Relaxed structures: Ni3Ga7 with Zn on 3 of 14 Ga sites

The cell and atoms relaxed within their starting symmetry. The learned potential PET-MAD chose the sites of any additives.

The crystal (Ga11Ni6Zn3), relaxed in r2SCAN:
{"group": "C2", "cell": {"a": 8.397, "b": 11.809, "c": 7.192, "beta": 125.22}, "sites": [["Ga", "2a", 0, 0.7556, 0], ["Ga", "4c", 0.1223, 0.3766, 0.7576], ["Ga", "4c", 0.1459, 0.6235, 0.7573], ["Ga", "4c", 0.1577, 0.1596, 0.4943], ["Ga", "4c", 0.1598, 0.8406, 0.498], ["Ga", "4c", 0.1819, 0.499, 0.1779], ["Ni", "4c", 0.1453, 0.4997, 0.4954], ["Ni", "4c", 0.1721, 0.8235, 0.848], ["Ni", "4c", 0.1811, 0.1765, 0.8482], ["Zn", "2a", 0, 0.2437, 0], ["Zn", "4c", 0.0003, 0.0012, 0.8153]]}
